Relaxed point defects in La2SiTeO4 (Pbcm)

Each is one defect in a periodic cell, named by the atoms that it adds and removes. Nearby atoms may have rearranged, and its site needn't be the most stable one. Unless it was free, the lattice is the bulk crystal's, which may come from another functional.

One interstitial La atom (La17O32Si8Te8, charge +2, atomic moments summing to 0.6 μB), loosely relaxed in r2SCAN:
65
Lattice="6.4319 -7.3735 0 -6.4319 -7.3735 0 0 0 -11.3857" pbc="T T T"
Si 0.805 -1.728 -11.288
O 1.789 -10.396 -11.099
O -1.73 -6.683 -11.039
O 4.696 -6.748 -11.024
O 1.732 -3.029 -11.015
O 0.25 -12.64 -10.155
O -0.253 -9.018 -10.19
O 0.281 -5.31 -10.106
O -0.164 -1.54 -9.958
La -4.784 -6.816 -8.989
Te 3.504 -4.763 -8.559
La 0.381 -10.732 -8.487
Te -2.955 -9 -8.49
Te 2.459 -8.308 -8.526
La -0.585 -7.046 -8.538
Te -2.795 -4.458 -8.515
La 0.642 -3.432 -8.507
La 5.164 -7.244 -8.446
O 0.268 -12.864 -7.066
O 0.268 -5.346 -6.951
O -0.321 -1.713 -6.972
O -0.277 -8.995 -6.873
O 1.71 -3.077 -6.056
O 1.664 -10.493 -6.004
O 4.668 -6.784 -6.033
O -1.748 -6.719 -6.019
Si -0.734 -12.915 -5.738
Si -0.744 -5.491 -5.66
Si 0.748 -1.809 -5.718
Si 0.754 -9.198 -5.624
La 3.935 -9.15 -5.553
La 2.481 -5.408 -5.578
La -3.921 -5.352 -5.509
O -1.658 -11.614 -5.379
La -2.443 -9.047 -5.44
O -4.716 -7.889 -5.444
O 1.739 -7.953 -5.238
O -1.676 -4.209 -5.249
O 0.279 -13.046 -4.434
O 0.281 -5.648 -4.368
O -0.241 -1.922 -4.387
O -0.252 -9.34 -4.314
La -0.704 -11.348 -2.877
Te 2.629 -10.487 -2.87
La -5.75 -7.616 -2.898
Te 3.87 -6.824 -2.856
La 0.748 -7.625 -2.844
Te -2.59 -6.831 -2.838
La -0.642 -3.931 -2.842
Te 2.581 -3.115 -2.833
O -0.22 -9.34 -1.36
O 0.26 -13.051 -1.339
O 0.281 -5.629 -1.313
O -0.184 -1.798 -1.216
O -1.71 -11.601 -0.435
O 1.736 -7.889 -0.449
O -1.624 -4.141 -0.429
La -3.884 -5.214 -0.31
La -2.395 -9.039 -0.204
La 3.96 -9.034 -0.164
Si 0.79 -9.167 -0.056
La 2.471 -5.37 -0.134
Si -0.762 -12.871 -0.045
O -4.637 -7.787 -0.019
Si -0.728 -5.452 -0.011

One interstitial Si atom (La16O32Si9Te8, charge +4), loosely relaxed in r2SCAN:
65
Lattice="6.4319 -7.3735 0 -6.4319 -7.3735 0 0 0 -11.3857" pbc="T T T"
Si -0.827 -5.443 -11.303
O 1.704 -10.391 -11
O 4.67 -6.753 -10.997
O 1.674 -3.129 -11.038
O -1.971 -6.62 -10.742
O 0.25 -12.695 -10.162
O -0.272 -8.957 -10.113
O -0.237 -1.645 -10.083
O 0.192 -5.393 -10.025
Si -3.032 -6.503 -9.39
La 0.549 -10.818 -8.586
Te -3.273 -8.831 -8.611
La 5.788 -7.105 -8.565
La 0.605 -3.43 -8.55
Te 2.818 -8.159 -8.522
Te 3.619 -4.533 -8.543
Te -2.739 -4.21 -8.55
La -0.216 -7.21 -8.319
O 0.303 -12.742 -7.024
O 0.289 -5.31 -6.951
O -0.22 -1.656 -7.043
O -0.255 -9.153 -6.945
O -1.683 -6.771 -6.118
O 4.732 -6.762 -6.111
O 1.77 -3.06 -6.109
O 1.778 -10.486 -6.049
Si -0.725 -12.89 -5.73
Si 0.781 -9.264 -5.658
Si -0.752 -5.5 -5.674
Si 0.787 -1.814 -5.738
La 3.984 -9.055 -5.564
La 2.497 -5.396 -5.557
La -2.449 -9.099 -5.474
La -3.957 -5.403 -5.53
O -4.675 -7.915 -5.383
O -1.685 -11.624 -5.326
O 1.683 -7.942 -5.326
O -1.732 -4.244 -5.324
O 0.281 -13.05 -4.422
O -0.246 -9.389 -4.365
O 0.253 -5.653 -4.373
O -0.239 -1.974 -4.445
La -0.748 -11.387 -2.914
Te 2.578 -10.495 -2.882
La -5.755 -7.7 -2.88
La 0.702 -7.656 -2.867
Te 3.844 -6.881 -2.871
Te 2.529 -3.219 -2.881
Te -2.585 -6.869 -2.819
La -0.716 -3.983 -2.839
O 0.176 -13.051 -1.358
O -0.27 -9.34 -1.313
O -0.283 -1.973 -1.301
O 0.126 -5.742 -1.211
O -1.771 -11.622 -0.43
O -4.689 -7.96 -0.39
O 1.715 -7.897 -0.417
La -4.13 -5.168 -0.44
O -1.769 -4.201 -0.352
La -2.5 -9.225 -0.294
La 3.963 -9.042 -0.141
La 2.42 -5.457 -0.125
Si -0.809 -12.88 -0.03
Si 0.735 -9.137 -0.013
Si 0.75 -1.829 -0.013

One interstitial Si atom (La16O32Si9Te8, charge +3, atomic moments summing to 0.5 μB), loosely relaxed in r2SCAN:
65
Lattice="6.4319 -7.3735 0 -6.4319 -7.3735 0 0 0 -11.3857" pbc="T T T"
Si -0.819 -5.433 -11.299
O 1.683 -10.421 -11.017
O 4.653 -6.769 -11.009
O 1.681 -3.111 -11.024
O -1.95 -6.595 -10.742
O 0.229 -12.709 -10.171
O -0.295 -8.984 -10.124
O -0.246 -1.642 -10.083
O 0.212 -5.371 -10.029
Si -3.089 -6.339 -9.429
La 0.585 -10.824 -8.598
La 5.742 -7.09 -8.57
Te 3.688 -4.434 -8.561
Te -3.339 -8.585 -8.534
Te 2.769 -8.145 -8.536
Te -2.672 -4.102 -8.485
La 0.666 -3.422 -8.546
La -0.314 -7.197 -8.344
O 0.325 -12.758 -7.023
O -0.254 -9.153 -6.956
O -0.225 -1.656 -7.039
O 0.31 -5.329 -6.944
O 1.776 -10.497 -6.054
O -1.668 -6.775 -6.103
O 4.74 -6.767 -6.116
O 1.769 -3.059 -6.12
Si -0.706 -12.901 -5.732
Si 0.783 -9.269 -5.673
Si -0.725 -5.511 -5.663
Si 0.784 -1.816 -5.739
La 3.981 -9.075 -5.579
La 2.514 -5.427 -5.612
La -2.442 -9.138 -5.503
La -3.938 -5.419 -5.541
O -4.678 -7.927 -5.357
O -1.671 -11.641 -5.32
O 1.692 -7.956 -5.33
O -1.705 -4.264 -5.279
O 0.296 -13.062 -4.422
O -0.245 -9.396 -4.378
O 0.284 -5.671 -4.367
O -0.243 -1.985 -4.449
La -0.749 -11.39 -2.911
Te 2.587 -10.509 -2.879
La -5.756 -7.72 -2.887
La 0.713 -7.675 -2.871
Te 3.832 -6.881 -2.884
Te 2.534 -3.218 -2.874
Te -2.579 -6.884 -2.82
La -0.716 -3.991 -2.836
O 0.16 -13.072 -1.368
O -0.294 -9.358 -1.316
O -0.291 -1.98 -1.299
O 0.137 -5.741 -1.206
La -4.133 -5.227 -0.462
O -1.783 -11.642 -0.446
O -4.7 -7.961 -0.409
O 1.698 -7.923 -0.427
O -1.754 -4.192 -0.37
La -2.511 -9.249 -0.2
La 3.945 -9.083 -0.113
La 2.42 -5.484 -0.072
Si -0.821 -12.897 -0.036
Si 0.718 -9.164 -0.023
Si 0.741 -1.824 -0.012

O in place of one La atom (La15O33Si8Te8, charge +1), loosely relaxed in r2SCAN:
64
Lattice="6.4319 -7.3735 0 -6.4319 -7.3735 0 0 0 -11.3857" pbc="T T T"
La -2.466 -9.356 -11.364
La -4.035 -5.411 -11.384
Si -0.907 -5.645 -11.282
Si 0.793 -1.829 -11.349
O 1.688 -10.48 -11.025
O 4.674 -6.83 -10.97
O 1.755 -3.089 -10.955
O -0.365 -9.137 -10.213
O 0.283 -5.426 -10.161
O 0.211 -12.738 -10.104
O -0.162 -1.642 -10.029
O -2.185 -5.899 -9.771
Te -3.165 -7.33 -8.711
La 0.432 -10.67 -8.576
Te -2.704 -3.658 -8.62
Te 2.803 -8.357 -8.468
La 5.802 -7.107 -8.544
Te 3.695 -4.418 -8.538
La 0.571 -3.669 -8.522
O 0.295 -12.726 -6.999
O -0.091 -1.632 -7.05
O -0.257 -9.187 -6.877
O 0.233 -5.359 -6.827
O 4.75 -6.796 -6.098
O 1.865 -3.042 -6.137
O 1.824 -10.481 -5.991
Si -0.707 -12.925 -5.698
La -2.339 -9.199 -5.729
La -3.933 -5.406 -5.704
Si 0.887 -1.796 -5.738
Si 0.81 -9.255 -5.641
La 2.469 -5.454 -5.576
La 4.049 -9.147 -5.497
O -1.819 -6.782 -5.454
Si -0.73 -5.544 -5.536
O -4.541 -7.914 -5.383
O -1.669 -11.674 -5.275
O 1.753 -7.97 -5.258
O -1.687 -4.241 -5.226
O 0.341 -13.1 -4.423
O -0.131 -1.939 -4.439
O -0.205 -9.41 -4.337
O 0.352 -5.65 -4.275
La -0.679 -11.39 -2.855
Te 3.917 -6.909 -2.851
Te 2.635 -3.154 -2.869
Te 2.632 -10.618 -2.819
La -5.675 -7.692 -2.817
La 0.822 -7.724 -2.843
Te -2.287 -6.889 -2.653
La -0.605 -4.005 -2.722
O -0.258 -9.425 -1.375
O 0.242 -13.114 -1.285
O 0.221 -5.715 -1.244
O -0.244 -2.005 -1.246
O -1.949 -6.921 -0.566
O -1.759 -11.701 -0.424
O -4.667 -7.976 -0.438
O 1.709 -7.996 -0.411
O -1.757 -4.306 -0.376
Si 0.712 -9.246 -0.051
La 3.966 -9.194 -0.081
La 2.347 -5.534 -0.069
Si -0.804 -12.953 -0.008

O in place of one La atom (La15O33Si8Te8, charge +3), loosely relaxed in r2SCAN:
64
Lattice="6.4319 -7.3735 0 -6.4319 -7.3735 0 0 0 -11.3857" pbc="T T T"
O -3.876 -5.539 -11.38
Si 0.76 -1.876 -11.363
La -2.487 -9.271 -11.346
O -1.367 -6.933 -11.227
O 4.687 -6.774 -10.98
O 1.823 -10.305 -10.948
O 1.668 -3.169 -10.934
O -0.282 -9.129 -10.123
O -0.234 -1.66 -10.054
O 0.111 -12.686 -10.013
O 0.434 -5.469 -10.05
Te -3.119 -5.221 -9.61
La 0.667 -10.832 -8.663
La -0.432 -7.224 -8.664
Te -3.724 -7.653 -8.562
La 5.672 -7.049 -8.58
La 0.643 -3.444 -8.564
Te -2.67 -11.439 -8.508
Te 2.734 -8.164 -8.511
O 0.256 -12.731 -6.979
O -0.249 -9.069 -6.981
O 0.144 -5.483 -7.018
O -0.235 -1.645 -7.004
O 1.79 -10.479 -6.069
O 4.664 -6.756 -6.128
O 1.702 -3.099 -6.134
La -2.431 -9.286 -5.755
Si -0.778 -12.904 -5.697
Si 0.771 -9.245 -5.694
O -1.863 -6.821 -5.719
La -4.05 -5.53 -5.688
Si -0.856 -5.532 -5.696
La 2.445 -5.536 -5.702
O -1.858 -4.239 -5.665
Si 0.772 -1.821 -5.698
La 3.997 -9.15 -5.641
O -1.768 -11.68 -5.266
O -4.642 -7.962 -5.319
O 1.7 -7.967 -5.257
O 0.255 -13.082 -4.415
O -0.235 -9.42 -4.387
O 0.149 -5.582 -4.376
O -0.249 -1.997 -4.411
Te -3.717 -10.281 -2.879
Te 3.771 -6.998 -2.89
La -0.749 -11.395 -2.816
Te 2.701 -10.794 -2.83
La 0.639 -7.619 -2.83
La -5.763 -7.601 -2.73
La -0.453 -3.845 -2.74
Te -3.122 -5.843 -1.77
O 0.111 -13.125 -1.378
O -0.237 -9.401 -1.343
O 0.426 -5.583 -1.344
O -0.284 -1.94 -1.274
O -4.61 -8.133 -0.453
O 1.662 -7.892 -0.464
O -1.743 -11.659 -0.414
O -1.379 -4.126 -0.147
Si -0.725 -12.904 -0.003
Si 0.76 -9.189 -0.035
La 3.942 -9.163 -0.046
Si -0.563 -5.527 -0.001
La 2.571 -5.53 -0.01

O in place of one La atom (La15O33Si8Te8, charge -1), loosely relaxed in r2SCAN:
64
Lattice="6.4319 -7.3735 0 -6.4319 -7.3735 0 0 0 -11.3857" pbc="T T T"
Si -0.738 -5.558 -11.358
La -3.944 -5.554 -11.216
O 1.871 -10.486 -11.086
O -1.793 -6.753 -11.064
O 1.831 -3.138 -11.103
O 4.778 -6.794 -11
O -0.258 -9.243 -10.231
O 0.342 -5.298 -10.175
O 0.208 -12.576 -10.112
O -0.179 -1.75 -10.123
O -4.35 -6.725 -8.989
Te -3.444 -8.508 -8.619
La 6.169 -7.125 -8.591
La 0.448 -10.656 -8.506
Te 3.025 -8.51 -8.533
Te 3.712 -4.577 -8.526
Te -2.701 -3.848 -8.487
La 0.663 -3.58 -8.543
O -0.179 -1.704 -6.984
O 0.331 -12.699 -6.946
O -0.272 -9.153 -6.854
O 0.361 -5.25 -6.868
O 1.815 -10.443 -5.998
O 4.765 -6.779 -6.048
O -1.824 -6.658 -6.002
O 1.867 -3.044 -6.03
Si -0.701 -12.899 -5.68
Si -0.72 -5.509 -5.693
Si 0.854 -1.813 -5.712
Si 0.816 -9.209 -5.644
La -2.37 -9.014 -5.59
La -3.896 -5.381 -5.582
La 2.488 -5.389 -5.556
La 4.065 -9.098 -5.515
O -4.654 -7.873 -5.4
O -1.645 -11.632 -5.267
O 1.773 -7.924 -5.309
O -1.636 -4.213 -5.233
O 0.324 -13.064 -4.378
O 0.27 -5.727 -4.357
O -0.147 -1.95 -4.393
O -0.179 -9.348 -4.318
La -0.643 -11.376 -2.859
Te 2.662 -10.522 -2.871
Te 2.642 -3.181 -2.884
La -5.642 -7.662 -2.825
La 0.775 -7.674 -2.839
Te -2.575 -6.854 -2.829
Te 3.912 -6.871 -2.836
La -0.665 -4.035 -2.831
O -0.152 -9.408 -1.38
O 0.321 -13.063 -1.273
O 0.263 -5.744 -1.311
O -0.182 -2.016 -1.324
O -1.725 -11.654 -0.479
O -4.667 -7.971 -0.371
O 1.772 -7.974 -0.38
O -1.674 -4.268 -0.397
La 4.045 -9.184 -0.158
La -2.354 -9.114 -0.15
La 2.458 -5.454 -0.103
Si -0.748 -12.877 -0.022
Si 0.838 -9.281 -0.046
Si 0.839 -1.894 -0.018

O in place of one La atom (La15O33Si8Te8, charge -3), loosely relaxed in r2SCAN:
64
Lattice="6.4319 -7.3735 0 -6.4319 -7.3735 0 0 0 -11.3857" pbc="T T T"
Si 0.705 -1.946 -11.352
Si -0.729 -12.937 -11.348
Si 0.682 -9.178 -11.334
La 2.522 -5.567 -11.315
Si -0.73 -5.536 -11.336
La 3.882 -9.49 -11.165
O 1.676 -10.383 -10.913
O -1.531 -6.875 -10.926
O 4.725 -6.824 -10.918
O 1.679 -3.182 -10.93
O 0.165 -12.709 -9.996
O -0.35 -9.097 -10.046
O 0.296 -5.355 -10.03
O -0.29 -1.748 -10.046
La 0.746 -10.824 -8.618
La 5.741 -7.055 -8.587
Te -3.819 -7.985 -8.477
Te 2.563 -7.901 -8.541
La -0.745 -7.075 -8.541
La 0.738 -3.395 -8.484
Te -2.624 -11.653 -8.45
Te -2.536 -4.165 -8.43
O -0.304 -9.092 -6.972
O 0.273 -12.777 -6.915
O 0.261 -5.349 -6.913
O -0.228 -1.65 -6.924
O 4.625 -6.817 -6.16
O 1.742 -10.436 -6.07
O -1.72 -6.783 -6.051
O 1.712 -3.109 -6.024
La 3.975 -9.235 -5.835
Si -0.802 -13.001 -5.686
Si 0.738 -9.204 -5.7
La -2.477 -9.205 -5.628
Si -0.773 -5.529 -5.637
La 2.452 -5.542 -5.648
Si 0.768 -1.838 -5.616
La -4.042 -5.476 -5.447
O 1.66 -7.909 -5.349
O -1.709 -11.726 -5.224
O -4.648 -8.001 -5.217
O -1.745 -4.294 -5.17
O 0.117 -13.357 -4.39
O -0.245 -9.404 -4.387
O 0.272 -5.682 -4.36
O -0.265 -2.005 -4.351
O 1.757 -11.684 -3.442
Te 2.806 -10.001 -2.911
La -0.545 -11.462 -2.823
La 0.585 -7.635 -2.788
Te 3.748 -7.002 -2.81
Te -2.519 -6.896 -2.787
La -0.649 -3.976 -2.761
Te 2.624 -3.267 -2.819
La -5.646 -7.679 -2.67
O 0.148 -13.19 -1.311
O -0.282 -9.408 -1.272
O -0.319 -2.05 -1.255
O 0.32 -5.677 -1.244
O -1.732 -11.702 -0.365
O -4.738 -8.127 -0.416
O 1.62 -7.913 -0.352
O -1.584 -4.233 -0.38
La -2.553 -9.05 -0.042

O in place of one La atom (La15O33Si8Te8, charge -5), loosely relaxed in r2SCAN:
64
Lattice="6.4319 -7.3735 0 -6.4319 -7.3735 0 0 0 -11.3857" pbc="T T T"
Si -0.728 -12.913 -11.363
La -3.899 -5.663 -11.353
La 2.47 -5.666 -11.322
Si 0.795 -1.879 -11.346
La 4.084 -9.582 -11.206
La -2.396 -9.118 -11.214
Si -0.705 -5.364 -11.227
O 1.772 -10.54 -11.054
O 4.731 -6.776 -10.963
O -1.727 -6.674 -11.01
O 1.857 -3.044 -10.934
O -0.689 -3.797 -10.562
O -0.248 -9.229 -10.175
O 0.282 -12.733 -10.073
O 0.592 -5.703 -10.128
O -0.149 -1.464 -10.068
La 0.565 -3.632 -8.661
Te -2.603 -11.622 -8.497
La 0.66 -10.666 -8.508
Te 2.698 -7.977 -8.51
Te -3.84 -7.872 -8.471
La 5.783 -7.103 -8.524
Te -2.759 -4.339 -8.415
O -0.317 -1.803 -6.963
O 0.286 -12.736 -6.934
O -0.318 -9.235 -6.86
O 0.332 -5.323 -6.87
O 4.753 -6.815 -6.063
O 1.73 -10.494 -6.002
O 1.768 -3.113 -6.012
O -1.762 -6.832 -5.92
La -2.463 -9.178 -5.76
Si -0.734 -12.925 -5.657
La 3.93 -9.283 -5.736
La -3.93 -5.599 -5.697
Si -0.745 -5.599 -5.695
La 2.444 -5.536 -5.695
Si 0.724 -1.913 -5.694
Si 0.725 -9.266 -5.613
O -1.704 -11.679 -5.258
O -4.807 -7.981 -5.294
O 1.671 -7.977 -5.278
O -1.723 -4.334 -5.279
O 0.281 -13.087 -4.362
O 0.25 -5.745 -4.355
O -0.294 -2.062 -4.391
O -0.287 -9.394 -4.31
Te 2.576 -10.436 -2.905
Te -2.641 -6.947 -2.872
Te 3.842 -6.819 -2.873
La -0.732 -11.379 -2.806
La -5.724 -7.748 -2.83
La 0.691 -7.658 -2.79
La -0.804 -4.088 -2.823
Te 2.601 -3.171 -2.834
O 0.276 -13.116 -1.281
O -0.258 -9.409 -1.33
O 0.254 -5.586 -1.257
O -0.239 -2.06 -1.252
O -2.055 -4.51 -0.817
O 1.726 -8.031 -0.458
O -1.655 -11.642 -0.398
O -4.686 -8.003 -0.449
Si 0.79 -9.292 -0.045

O in place of one La atom (La15O33Si8Te8, charge +2, atomic moments summing to 0.6 μB), loosely relaxed in r2SCAN:
64
Lattice="6.4319 -7.3735 0 -6.4319 -7.3735 0 0 0 -11.3857" pbc="T T T"
La -2.494 -9.217 -11.362
La 2.566 -5.536 -11.381
Si 0.751 -1.881 -11.383
O -1.323 -6.956 -11.212
O 4.68 -6.778 -10.983
O 1.809 -10.299 -10.906
O 1.665 -3.167 -10.946
O -0.294 -9.134 -10.104
O -0.24 -1.662 -10.067
O 0.087 -12.685 -10.008
O 0.428 -5.455 -10.045
Te -3.158 -5.289 -9.476
La 0.679 -10.836 -8.652
La -0.46 -7.21 -8.661
Te -3.698 -7.811 -8.564
La 5.687 -7.056 -8.587
La 0.638 -3.447 -8.575
Te -2.678 -11.442 -8.5
Te 2.713 -8.127 -8.505
O 0.262 -12.747 -6.983
O -0.254 -9.073 -6.981
O 0.165 -5.458 -7.013
O -0.248 -1.657 -7.002
O 1.776 -10.48 -6.082
O 4.674 -6.76 -6.119
O 1.697 -3.099 -6.127
La -2.438 -9.281 -5.761
O -1.84 -6.819 -5.79
Si -0.77 -12.904 -5.698
Si 0.766 -9.244 -5.694
La -4.027 -5.531 -5.695
Si -0.838 -5.532 -5.695
La 2.449 -5.536 -5.701
Si 0.765 -1.823 -5.696
La 3.992 -9.155 -5.635
O -1.836 -4.242 -5.598
O -1.759 -11.676 -5.277
O -4.657 -7.959 -5.312
O 1.698 -7.969 -5.261
O 0.262 -13.062 -4.414
O -0.245 -9.411 -4.388
O 0.168 -5.608 -4.379
O -0.256 -1.993 -4.409
Te -3.727 -10.304 -2.887
Te 3.759 -6.99 -2.895
La -0.746 -11.387 -2.81
Te 2.735 -10.642 -2.836
La 0.641 -7.619 -2.817
La -5.755 -7.591 -2.74
La -0.47 -3.86 -2.732
Te -3.158 -5.78 -1.91
O 0.088 -13.118 -1.382
O -0.241 -9.403 -1.327
O 0.431 -5.604 -1.345
O -0.295 -1.929 -1.29
O -4.626 -8.138 -0.487
O 1.663 -7.899 -0.451
O -1.756 -11.654 -0.408
O -1.326 -4.105 -0.18
Si -0.739 -12.901 -0.003
Si 0.751 -9.185 -0.012
La 3.938 -9.215 -0.029
O -3.779 -5.536 -0.001
Si -0.574 -5.53 -0.004

O in place of one La atom (La15O33Si8Te8, charge -2, atomic moments summing to 0.6 μB), loosely relaxed in r2SCAN:
64
Lattice="6.4319 -7.3735 0 -6.4319 -7.3735 0 0 0 -11.3857" pbc="T T T"
Si -0.731 -5.579 -11.35
La -3.942 -5.602 -11.152
O 1.87 -10.489 -11.077
O -1.776 -6.786 -11.077
O 1.803 -3.167 -11.111
O 4.798 -6.776 -10.98
O -0.254 -9.245 -10.244
O 0.356 -5.334 -10.167
O 0.2 -12.53 -10.107
O -0.185 -1.75 -10.117
O -4.471 -6.786 -9.04
Te -3.485 -8.539 -8.629
La 6.076 -7.079 -8.594
La 0.581 -10.604 -8.515
Te 2.852 -8.14 -8.542
Te 3.766 -4.352 -8.517
Te -2.636 -3.975 -8.471
La 0.628 -3.585 -8.537
O -0.186 -1.692 -6.993
O 0.35 -12.674 -6.949
O 0.386 -5.284 -6.862
O -0.261 -9.158 -6.848
O 4.792 -6.761 -6.074
O 1.828 -10.433 -6.001
O -1.793 -6.696 -5.97
O 1.836 -3.059 -6.029
Si -0.678 -12.884 -5.686
Si -0.701 -5.53 -5.687
Si 0.844 -1.813 -5.716
Si 0.818 -9.21 -5.634
La 4.052 -9.128 -5.631
La -2.367 -9.05 -5.609
La -3.873 -5.401 -5.602
La 2.504 -5.423 -5.597
O -4.651 -7.882 -5.408
O -1.635 -11.633 -5.258
O 1.768 -7.928 -5.276
O -1.62 -4.231 -5.244
O 0.34 -13.06 -4.382
O -0.168 -1.942 -4.405
O -0.179 -9.36 -4.313
O 0.288 -5.725 -4.348
La -0.647 -11.379 -2.862
Te 2.693 -10.51 -2.882
Te 2.639 -3.164 -2.897
La -5.651 -7.668 -2.821
La 0.789 -7.672 -2.837
Te -2.583 -6.837 -2.827
Te 3.922 -6.843 -2.843
La -0.667 -4.03 -2.824
O -0.155 -9.428 -1.392
O 0.331 -13.057 -1.264
O 0.272 -5.746 -1.303
O -0.207 -2.023 -1.314
O -1.735 -11.658 -0.491
O -4.668 -7.998 -0.388
O 1.768 -7.992 -0.419
O -1.666 -4.285 -0.374
Si 0.834 -9.29 -0.062
La -2.357 -9.154 -0.143
Si -0.739 -12.857 -0.019
La 4.032 -9.239 -0.041
La 2.465 -5.514 -0.037
Si 0.826 -1.909 -0.018

O in place of one La atom (La15O33Si8Te8, charge -4, atomic moments summing to 0.7 μB), loosely relaxed in r2SCAN:
64
Lattice="6.4319 -7.3735 0 -6.4319 -7.3735 0 0 0 -11.3857" pbc="T T T"
Si 0.72 -1.92 -11.352
Si -0.738 -12.913 -11.333
Si 0.692 -9.181 -11.323
La 2.523 -5.555 -11.317
Si -0.71 -5.535 -11.329
La 3.894 -9.482 -11.163
O 1.678 -10.386 -10.887
O -1.518 -6.868 -10.917
O 4.712 -6.804 -10.915
O 1.677 -3.171 -10.932
O 0.157 -12.706 -9.977
O -0.347 -9.095 -10.038
O 0.311 -5.355 -10.02
O -0.276 -1.725 -10.044
La 0.756 -10.824 -8.607
La 5.712 -7.06 -8.592
Te -2.631 -11.635 -8.457
Te -3.813 -7.988 -8.482
Te 2.553 -7.911 -8.542
La -0.739 -7.072 -8.535
La 0.725 -3.383 -8.485
Te -2.528 -4.154 -8.431
O -0.294 -9.087 -6.972
O 0.237 -12.802 -6.933
O 0.258 -5.35 -6.916
O -0.236 -1.626 -6.914
O 4.533 -6.809 -6.229
O 1.747 -10.436 -6.092
O -1.698 -6.802 -6.053
O 1.694 -3.109 -6.036
La 3.964 -9.246 -5.782
Si -0.855 -13.04 -5.72
Si 0.748 -9.211 -5.701
La -2.465 -9.203 -5.615
Si -0.773 -5.535 -5.634
La 2.434 -5.522 -5.644
Si 0.765 -1.83 -5.613
La -4.08 -5.504 -5.439
O -1.694 -11.718 -5.263
O 1.686 -7.931 -5.329
O -4.623 -8.016 -5.224
O -1.737 -4.297 -5.18
O -0.018 -13.553 -4.446
O -0.234 -9.404 -4.393
O 0.276 -5.689 -4.362
O -0.266 -1.997 -4.35
O 1.598 -11.945 -3.59
La -0.493 -11.485 -2.871
Te 2.901 -9.994 -2.797
La 0.647 -7.657 -2.78
Te -2.47 -6.925 -2.779
Te 3.718 -6.753 -2.82
La -0.658 -3.967 -2.754
Te 2.629 -3.2 -2.823
La -5.627 -7.635 -2.675
O 0.148 -13.181 -1.279
O -0.266 -9.404 -1.261
O -0.303 -2.014 -1.251
O 0.335 -5.682 -1.236
O -4.713 -8.105 -0.397
O -1.551 -4.223 -0.36
O -1.734 -11.667 -0.319
O 1.634 -7.914 -0.335
La -2.533 -9.058 -0.061

O in place of one Si atom (La16O33Si7Te8, charge -2), loosely relaxed in r2SCAN:
64
Lattice="6.4319 -7.3735 0 -6.4319 -7.3735 0 0 0 -11.3857" pbc="T T T"
La -2.512 -9.393 -11.378
La -3.623 -5.38 -11.378
La 3.998 -9.378 -11.309
La 2.325 -5.692 -11.315
Si 0.762 -1.864 -11.328
O 1.673 -10.539 -10.955
O 4.817 -6.833 -10.969
O 1.714 -3.148 -10.976
O -0.27 -9.014 -10.154
O 0.322 -12.747 -10.086
O -2.588 -7.321 -10.018
O -0.222 -1.702 -10.024
O 0.704 -5.518 -9.678
La 0.744 -10.771 -8.562
La 5.712 -7.051 -8.599
La -0.552 -6.984 -8.593
La 0.731 -3.518 -8.592
Te -2.498 -11.522 -8.521
Te 2.695 -7.993 -8.527
Te -3.818 -7.769 -8.471
Te -2.575 -4.249 -8.414
O -0.244 -9.008 -7.051
O -0.153 -1.627 -7.06
O 0.336 -12.756 -6.983
O 0.327 -5.355 -6.869
O 4.738 -6.787 -6.156
O 1.699 -10.436 -6.095
O 1.79 -3.086 -6.14
O -1.677 -6.772 -5.969
Si 0.757 -9.149 -5.75
Si 0.84 -1.813 -5.757
Si -0.688 -12.957 -5.706
La -2.395 -9.246 -5.738
La 4.07 -9.215 -5.716
La -3.869 -5.527 -5.673
Si -0.701 -5.509 -5.586
La 2.496 -5.523 -5.626
O -4.538 -7.952 -5.519
O 1.728 -7.909 -5.353
O -1.652 -11.709 -5.264
O -1.687 -4.26 -5.247
O -0.285 -9.355 -4.484
O -0.171 -1.877 -4.478
O 0.307 -13.19 -4.418
O 0.324 -5.691 -4.323
Te 2.308 -10.583 -3.345
Te 3.918 -7.005 -2.892
Te 2.638 -3.127 -2.922
La -0.777 -11.458 -2.838
La -5.704 -7.718 -2.775
La 0.737 -7.641 -2.82
Te -2.558 -6.88 -2.681
La -0.671 -4.215 -2.297
O -3.005 -3.482 -1.783
O 0.697 -5.781 -1.503
O 0.334 -13.079 -1.312
O -0.289 -9.471 -1.312
O -0.256 -2.011 -1.227
O 1.773 -8.119 -0.472
O -1.682 -11.723 -0.426
O -4.682 -8.025 -0.347
O -1.664 -4.269 -0.06
Si -0.672 -12.944 -0.006
Si 0.739 -9.29 -0.037
